Relaxed point defects in BaGe4O9 (P321)

Each is one defect in a periodic cell, named by the atoms that it adds and removes. Nearby atoms may have rearranged, and its site needn't be the most stable one. Unless it was free, the lattice is the bulk crystal's, which may come from another functional.

Cu in place of one Ge atom (Ba6CuGe23O54, charge +2, atomic moments summing to 0.9 μB), loosely relaxed in r2SCAN:
84
Lattice="0 0 -9.5098 5.8247 -10.0887 0 -5.8247 -10.0887 0" pbc="T T T"
Ge 0.079 -13.478 -9.216
O -0.048 -8.28 -8.788
O -1.277 -5.899 -8.827
O 1.407 -6.043 -8.696
O -0.174 -18.651 -8.503
O 0.476 -11.89 -8.492
O -4.396 -10.637 -8.549
O 4.767 -11.119 -8.303
O 0.618 -3.318 -8.113
O 2.588 -9.14 -8.041
O -3.225 -7.962 -8.049
O 0.079 -14.489 -7.71
O -2.573 -12.521 -7.533
Ge -2.126 -6.655 -7.489
Ge 0.997 -8.536 -7.412
Ge 1.252 -4.854 -7.403
Ge 0.634 -1.671 -7.445
Ge 3.652 -10.266 -7.17
Ge -4.781 -8.317 -7.24
O 2.732 -15.334 -7.01
O -2.88 -15.036 -6.845
Ge 0.844 -11.558 -6.812
O -3.346 -11.984 -6.583
O 2.607 -11.639 -6.57
O 0.233 -9.928 -6.565
Cu -1.647 -13.74 -6.519
O 0.437 -16.964 -6.374
Ge 1.015 -15.283 -6.423
O -1.22 -7.516 -6.248
O 1.462 -7.397 -6.168
O 0.047 -5.093 -6.144
O -4.477 -9.498 -5.96
O -0.393 -12.424 -5.86
O 4.457 -9.391 -5.888
O -0.073 -1.645 -5.84
O -0.825 -14.817 -5.35
Ge 0.057 -6.676 -5.141
O 1.513 -14.34 -4.997
Ba -1.954 -10.047 -4.78
Ba 3.777 -6.956 -4.832
Ba -1.816 -3.396 -4.795
Ge 0.001 -0.067 -4.795
Ge 0.02 -13.502 -4.268
O -1.227 -5.847 -4.099
O -0.125 -8.205 -4.03
O 1.404 -6.129 -3.944
O 1.198 -12.172 -3.752
O -0.144 -18.672 -3.739
O 4.574 -11.035 -3.674
O -4.381 -10.717 -3.701
O -1.529 -12.756 -3.598
O -3.192 -7.894 -3.372
O 2.59 -9.048 -3.277
O 0.725 -3.321 -3.257
O -0.072 -14.605 -2.766
Ge -1.989 -6.696 -2.787
Ge 0.995 -8.452 -2.695
Ge 1.274 -4.922 -2.67
Ge -4.727 -8.275 -2.54
Ge -4.615 -11.909 -2.41
Ge 3.702 -10.168 -2.423
O -2.901 -5.215 -2.303
O -2.832 -14.961 -2.232
Ge 0.985 -11.477 -2.165
O 0.166 -9.919 -2.066
Ge -1.848 -13.443 -1.948
Ge 1.233 -15.315 -1.833
O 0.575 -16.93 -1.574
O 2.661 -11.384 -1.556
O -3.085 -12.158 -1.524
O -1.214 -7.546 -1.462
O 1.472 -7.398 -1.372
O 0.057 -5.16 -1.403
O -0.259 -12.355 -1.258
O -4.355 -9.396 -1.245
O -0.044 -1.505 -1.183
O 4.508 -9.257 -1.144
O 1.508 -14.275 -0.426
O -1.474 -14.149 -0.268
Ge 0.067 -6.702 -0.322
Ge -5.745 -10.007 -0.172
Ba -1.698 -3.44 -0.218
Ba -1.925 -10.001 -0.135
Ba 3.831 -6.753 -0.037

Cr in place of one Ge atom (Ba6CrGe23O54, charge +2), loosely relaxed in r2SCAN:
84
Lattice="0 0 -9.5098 5.8247 -10.0887 0 -5.8247 -10.0887 0" pbc="T T T"
Ge 0 -13.533 -9.026
O 1.475 -6.027 -8.972
O 0.004 -8.265 -8.925
O -0.992 -5.811 -8.672
O -4.354 -10.746 -8.478
O -0.093 -18.635 -8.417
O 4.777 -11.055 -8.275
O 0.362 -3.313 -8.196
O 2.73 -9.082 -8.094
O -3.233 -7.851 -8.079
O -0.15 -15.061 -7.957
O 1.293 -12.869 -7.862
O -1.412 -12.722 -7.809
Ge 0.748 -4.998 -7.752
Ge 1.069 -8.631 -7.581
Ge -2.071 -6.63 -7.491
Ge 0.65 -1.754 -7.371
O 2.63 -4.674 -7.275
O 2.836 -15.229 -7.129
O 0.201 -10.131 -7.143
Ge 3.774 -10.133 -7.095
Ge -4.733 -8.252 -7.14
Ge 1.095 -15.232 -6.72
Cr -2.382 -13.462 -6.696
Ge 1.03 -11.626 -6.641
O -3.517 -12.332 -6.328
O 1.428 -7.438 -6.338
O 0.656 -16.888 -6.181
O 2.727 -11.288 -6.21
O -1.277 -7.563 -6.239
O -0.038 -5.148 -6.2
O -4.4 -9.484 -5.924
O 4.601 -9.193 -5.864
O -0.193 -1.571 -5.843
O -1.552 -14.024 -5.38
O 1.222 -14.168 -5.329
O -0.012 -11.865 -5.248
Ge 0.079 -6.751 -5.212
Ge -5.784 -10.107 -4.767
Ba -1.953 -10.03 -4.787
Ba -1.932 -3.391 -4.751
Ba -1.873 -16.882 -4.706
Ge -0.009 -13.373 -4.194
O -0.003 -8.295 -4.161
O 1.441 -6.056 -4.162
O -1.163 -5.907 -4.084
O -0.116 -18.665 -3.661
O -4.371 -10.744 -3.683
O 4.644 -11.04 -3.621
O 2.753 -9.047 -3.319
O -3.209 -7.899 -3.347
O 0.567 -3.309 -3.319
O -0.185 -14.972 -3.236
O -1.331 -12.566 -3.168
O 1.371 -12.814 -3.081
Ge 1.09 -8.642 -2.839
Ge -2.065 -6.641 -2.78
Ge 1.096 -4.952 -2.836
O 2.818 -15.238 -2.452
Ge 3.806 -10.15 -2.35
Ge -4.717 -8.251 -2.442
O 2.821 -4.888 -2.374
Ge 1.014 -1.816 -2.424
O 0.206 -10.097 -2.3
Ge 1.085 -15.222 -2.022
Ge -2.17 -13.483 -1.91
Ge 1.025 -11.604 -1.835
O 1.418 -7.447 -1.594
O 0.613 -16.876 -1.535
O -0.073 -5.204 -1.531
O -3.35 -12.242 -1.428
O 2.719 -11.229 -1.393
O -1.378 -7.493 -1.396
O -4.356 -9.416 -1.171
O -0.182 -1.473 -1.158
O 4.592 -9.182 -1.098
O 1.321 -14.23 -0.588
O -1.375 -14.215 -0.522
O -0.043 -11.934 -0.47
Ge 0.09 -6.763 -0.499
Ba 3.871 -13.463 -0.172
Ba -1.875 -16.861 -0.061
Ge -5.735 -10.025 -0.068
Ba -1.94 -10.011 -0.084

Cr in place of one Ge atom (Ba6CrGe23O54, atomic moments summing to 1.8 μB), relaxed in r2SCAN:
84
Lattice="0 0 -9.5098 5.8247 -10.0887 0 -5.8247 -10.0887 0" pbc="T T T"
Ba 3.881 -13.446 -9.484
Cr 0.039 -0.084 -9.508
Ge -0.008 -13.46 -8.999
O -1.31 -5.938 -8.951
O -0.034 -8.265 -8.949
O 1.356 -6.001 -8.943
O -0.191 -18.688 -8.375
O -4.426 -10.748 -8.396
O 4.586 -11.073 -8.343
O 2.695 -8.994 -8.072
O -3.312 -7.935 -8.083
O 0.617 -3.281 -8.068
O -0.125 -15.002 -7.923
O 1.386 -12.784 -7.922
O -1.301 -12.588 -7.94
Ge 1.021 -8.586 -7.583
Ge -2.123 -6.687 -7.588
Ge 1.102 -4.936 -7.573
Ge 1.017 -18.369 -7.139
O 2.811 -15.292 -7.15
O 0.177 -10.091 -7.124
Ge 3.754 -10.111 -7.133
O 2.822 -4.905 -7.103
Ge 1.02 -1.821 -7.1
Ge 1.092 -15.255 -6.677
Ge -2.112 -13.508 -6.677
Ge 1.017 -11.599 -6.673
O -1.299 -7.6 -6.33
O 1.387 -7.399 -6.336
O -0.12 -5.182 -6.33
O 0.601 -16.908 -6.181
O -3.3 -12.259 -6.178
O 2.682 -11.197 -6.166
O -4.427 -9.502 -5.918
O 4.572 -9.19 -5.862
O -0.18 -1.552 -5.839
O -1.301 -14.256 -5.312
O 1.352 -14.197 -5.303
O -0.043 -11.927 -5.315
Ge -0.011 -6.727 -5.261
Ba -1.959 -10.08 -4.78
Ge 5.821 -10.088 -4.753
Ba 3.884 -6.746 -4.753
Ba 3.884 -13.432 -4.719
Ge 0.005 -13.456 -4.241
O -0.044 -8.263 -4.198
O 1.336 -5.999 -4.188
O -1.318 -5.926 -4.195
O -4.394 -10.708 -3.667
O -0.156 -18.642 -3.648
O 4.611 -11.005 -3.586
O 2.679 -8.975 -3.33
O -3.296 -7.929 -3.332
O 0.613 -3.267 -3.319
O -0.11 -15 -3.164
O 1.405 -12.77 -3.178
O -1.276 -12.585 -3.172
Ge 1.003 -8.572 -2.826
Ge -2.115 -6.686 -2.831
Ge 1.1 -4.92 -2.825
O -2.996 -14.985 -2.39
Ge -4.759 -11.876 -2.4
O 0.179 -10.087 -2.368
Ge 3.735 -10.064 -2.371
Ge -4.777 -8.314 -2.373
O -3 -5.207 -2.367
Ge 1.098 -15.276 -1.913
Ge -2.104 -13.512 -1.926
Ge 1.018 -11.598 -1.922
O -1.264 -7.602 -1.589
O 1.405 -7.405 -1.571
O -0.102 -5.175 -1.565
O 0.616 -16.93 -1.425
O -3.291 -12.26 -1.436
O 2.691 -11.187 -1.426
O -4.365 -9.524 -1.167
O 4.622 -9.185 -1.133
O -0.132 -1.55 -1.102
O -1.311 -14.268 -0.557
O 1.344 -14.198 -0.55
O -0.038 -11.928 -0.56
Ge 0.008 -6.728 -0.503
Ba -1.956 -10.087 -0.023
Ba 3.909 -6.784 -0.002

Cr in place of one Ge atom (Ba6CrGe23O54, charge -2, atomic moments summing to 2.1 μB), relaxed in r2SCAN:
84
Lattice="0 0 -9.5098 5.8247 -10.0887 0 -5.8247 -10.0887 0" pbc="T T T"
Ge 0.001 -13.452 -9.005
O -0.079 -8.258 -8.938
O 1.366 -6.034 -8.94
O -1.283 -5.896 -8.939
O -0.221 -18.611 -8.331
O 4.574 -11.065 -8.337
O -4.358 -10.678 -8.325
O 2.673 -8.996 -8.095
O -3.302 -7.909 -8.096
O 0.634 -3.278 -8.101
O -0.087 -15.009 -7.945
O 1.391 -12.751 -7.944
O -1.302 -12.601 -7.944
Ge 1.005 -8.586 -7.591
Ge -2.113 -6.669 -7.593
Ge 1.109 -4.929 -7.593
Ge 1.033 -18.382 -7.137
Ge -4.779 -11.887 -7.137
O 0.151 -10.086 -7.121
Ge 3.751 -10.096 -7.138
O -2.987 -5.178 -7.131
O 2.836 -4.918 -7.125
Ge 1.109 -15.257 -6.673
Ge -2.115 -13.513 -6.671
Ge 1.009 -11.59 -6.671
O -1.3 -7.584 -6.323
O 1.393 -7.422 -6.322
O -0.093 -5.17 -6.322
O 0.638 -16.901 -6.156
O -3.302 -12.283 -6.153
O 2.667 -11.175 -6.155
O -4.403 -9.452 -5.857
O 4.568 -9.179 -5.861
O -0.158 -1.546 -5.863
O -1.283 -14.285 -5.327
O 1.364 -14.154 -5.326
O -0.074 -11.925 -5.324
Ge 0.001 -6.725 -5.261
Ge -5.822 -10.091 -4.759
Ba -1.986 -10.09 -4.756
Ba 3.906 -6.769 -4.756
Ba -1.915 -3.324 -4.759
Ge 0.002 -13.455 -4.25
O -0.076 -8.254 -4.186
O 1.363 -6.025 -4.188
O -1.286 -5.897 -4.186
O -0.155 -18.633 -3.659
O 4.565 -11 -3.661
O -4.403 -10.73 -3.661
O 2.668 -9.005 -3.359
O -3.304 -7.897 -3.359
O 0.637 -3.279 -3.357
O -0.092 -15.012 -3.19
O 1.395 -12.76 -3.189
O -1.298 -12.598 -3.189
Ge 1.009 -8.592 -2.842
Ge -2.116 -6.669 -2.841
Ge 1.108 -4.922 -2.84
O 2.835 -15.264 -2.388
O -2.987 -15.002 -2.383
O 0.15 -10.093 -2.387
Ge 3.754 -10.087 -2.378
Ge -4.783 -8.298 -2.378
Ge 1.032 -1.797 -2.378
Ge 1.108 -15.254 -1.919
Ge -2.114 -13.512 -1.919
Ge 1.005 -11.594 -1.92
O -1.305 -7.58 -1.567
O 1.389 -7.432 -1.567
O -0.087 -5.173 -1.566
O 0.632 -16.906 -1.415
O -3.304 -12.271 -1.417
O 2.673 -11.18 -1.417
O -4.355 -9.507 -1.192
O 4.583 -9.111 -1.189
O -0.226 -1.566 -1.189
O -1.285 -14.285 -0.573
O 1.364 -14.15 -0.572
O -0.079 -11.923 -0.572
Ge 0.001 -6.729 -0.507
Ba -2.015 -10.091 -0.002
Ba 3.921 -6.791 -0.003
Ba -1.903 -3.302 -0.004
Cr 0 -0.002 -0.004

Cr in place of one Ge atom (Ba6CrGe23O54, charge -1, atomic moments summing to 2.7 μB), relaxed in r2SCAN:
84
Lattice="0 0 -9.5098 5.8247 -10.0887 0 -5.8247 -10.0887 0" pbc="T T T"
Ba -2.016 -10.098 -9.508
Ba 3.925 -6.806 -9.506
Ba -1.902 -3.308 -9.506
Cr 0.002 -0.016 -9.507
Ge -0.002 -13.462 -9.002
O -0.057 -8.266 -8.94
O 1.36 -6.02 -8.934
O -1.298 -5.92 -8.943
O -0.218 -18.623 -8.322
O 4.571 -11.073 -8.328
O -4.354 -10.699 -8.324
O 2.679 -9 -8.071
O -3.306 -7.916 -8.079
O 0.632 -3.283 -8.069
O -0.094 -15.01 -7.935
O 1.383 -12.767 -7.931
O -1.304 -12.611 -7.94
Ge 1.009 -8.593 -7.583
Ge -2.118 -6.676 -7.587
Ge 1.11 -4.933 -7.578
Ge 1.028 -18.386 -7.127
Ge -4.774 -11.889 -7.123
O 0.16 -10.093 -7.119
Ge 3.756 -10.107 -7.129
O -2.992 -5.188 -7.134
O 2.831 -4.92 -7.108
Ge 1.107 -15.262 -6.671
Ge -2.113 -13.519 -6.667
Ge 1.012 -11.597 -6.668
O -1.297 -7.591 -6.325
O 1.386 -7.422 -6.323
O -0.098 -5.185 -6.321
O 0.64 -16.903 -6.155
O 2.667 -11.185 -6.155
O -3.297 -12.292 -6.147
O -4.408 -9.457 -5.851
O -0.152 -1.55 -5.851
O 4.563 -9.192 -5.849
O -1.284 -14.282 -5.319
O 1.364 -14.171 -5.318
O -0.061 -11.931 -5.319
Ge -0.004 -6.735 -5.256
Ba 3.906 -6.775 -4.753
Ba -1.913 -3.328 -4.753
Ge 0.001 -0.007 -4.752
Ba -1.989 -10.099 -4.749
Ge 0.008 -13.461 -4.247
O -0.067 -8.265 -4.186
O 1.353 -6.029 -4.182
O -1.299 -5.914 -4.187
O -0.151 -18.639 -3.657
O 4.564 -11 -3.653
O -4.411 -10.736 -3.655
O 2.658 -9.007 -3.353
O 0.639 -3.29 -3.355
O -3.301 -7.907 -3.346
O -0.09 -15.009 -3.181
O 1.395 -12.766 -3.181
O -1.285 -12.604 -3.181
Ge 1.004 -8.591 -2.832
Ge -2.117 -6.678 -2.834
Ge 1.109 -4.929 -2.835
O -2.985 -15.003 -2.391
O 0.155 -10.096 -2.378
Ge 3.747 -10.083 -2.38
Ge -4.782 -8.312 -2.375
O -2.992 -5.191 -2.376
Ge 1.028 -1.809 -2.379
Ge 1.109 -15.266 -1.916
Ge -2.112 -13.519 -1.923
Ge 1.007 -11.597 -1.921
O -1.285 -7.587 -1.576
O 1.393 -7.43 -1.566
O -0.081 -5.18 -1.563
O 0.627 -16.916 -1.427
O -3.3 -12.278 -1.435
O 2.674 -11.184 -1.428
O -4.355 -9.507 -1.181
O 4.58 -9.127 -1.184
O -0.213 -1.587 -1.177
O -1.296 -14.281 -0.568
O 1.356 -14.176 -0.562
O -0.058 -11.929 -0.564
Ge 0.006 -6.733 -0.5

Cr in place of one Ge atom (Ba6CrGe23O54, charge +1, atomic moments summing to 0.9 μB), loosely relaxed in r2SCAN:
84
Lattice="0 0 -9.5098 5.8247 -10.0887 0 -5.8247 -10.0887 0" pbc="T T T"
Ge 0.011 -13.41 -9.038
O -0.038 -8.267 -8.922
O 1.366 -6.011 -8.894
O -1.294 -5.92 -8.933
O -0.183 -18.674 -8.418
O 4.566 -11.027 -8.39
O -4.407 -10.693 -8.363
O -3.292 -7.952 -8.09
O 0.591 -3.264 -8.108
O 1.386 -12.65 -8.029
O -1.388 -12.544 -8.028
O 2.664 -8.994 -8.042
O -0.269 -14.721 -7.678
Ge -2.134 -6.682 -7.6
Ge 1.111 -4.886 -7.573
Ge 1.003 -8.543 -7.539
O 2.755 -15.29 -7.209
O -2.943 -14.821 -7.238
Ge -4.788 -8.345 -7.168
Ge -4.737 -11.927 -7.144
Ge 3.733 -10.113 -7.134
O 0.172 -10.032 -6.985
Ge 1.072 -15.283 -6.653
Cr -1.926 -13.501 -6.702
Ge 1.015 -11.573 -6.696
O 0.529 -16.935 -6.293
O -3.195 -12.334 -6.257
O -1.274 -7.541 -6.331
O 1.411 -7.339 -6.319
O -0.059 -5.11 -6.278
O 2.675 -11.216 -6.153
O -4.385 -9.465 -5.866
O 4.608 -9.221 -5.891
O -0.09 -1.57 -5.858
O -0.215 -12.158 -5.557
O -1.424 -14.288 -5.263
O 1.338 -14.285 -5.243
Ge 0.003 -6.681 -5.241
Ge -5.794 -10.112 -4.762
Ba -1.939 -10.084 -4.77
Ba 3.87 -6.824 -4.767
Ba -1.902 -3.338 -4.75
Ge 0.005 -13.498 -4.223
O -0.042 -8.232 -4.202
O -1.319 -5.902 -4.177
O 1.357 -6.006 -4.144
O -0.163 -18.663 -3.65
O 4.596 -11.012 -3.651
O -4.387 -10.708 -3.632
O 1.38 -12.682 -3.281
O 2.678 -8.973 -3.334
O -3.286 -7.936 -3.303
O 0.634 -3.264 -3.303
O -1.3 -12.612 -3.221
O -0.116 -14.993 -3.111
Ge 1.007 -8.539 -2.83
Ge -2.107 -6.679 -2.816
Ge 1.118 -4.908 -2.797
Ge -4.755 -11.882 -2.362
O 0.158 -10.057 -2.407
Ge 3.748 -10.09 -2.41
Ge -4.782 -8.329 -2.385
O -2.983 -14.99 -2.339
O -3.011 -5.213 -2.332
Ge 1.015 -11.552 -1.98
Ge 1.094 -15.324 -1.872
Ge -2.093 -13.504 -1.914
O -1.251 -7.592 -1.576
O 2.685 -11.2 -1.468
O 1.418 -7.415 -1.537
O -0.082 -5.176 -1.538
O 0.587 -16.967 -1.417
O -3.259 -12.237 -1.427
O -4.417 -9.517 -1.131
O 4.585 -9.201 -1.139
O -0.156 -1.556 -1.112
O -0.064 -11.943 -0.654
O -1.298 -14.26 -0.536
O 1.328 -14.303 -0.46
Ge 0.017 -6.726 -0.478
Ba -1.977 -10.048 -0.063
Ba 3.852 -6.791 -0.056
Ba -1.925 -3.358 -0.027
Ge -0.012 -0.03 -0.004
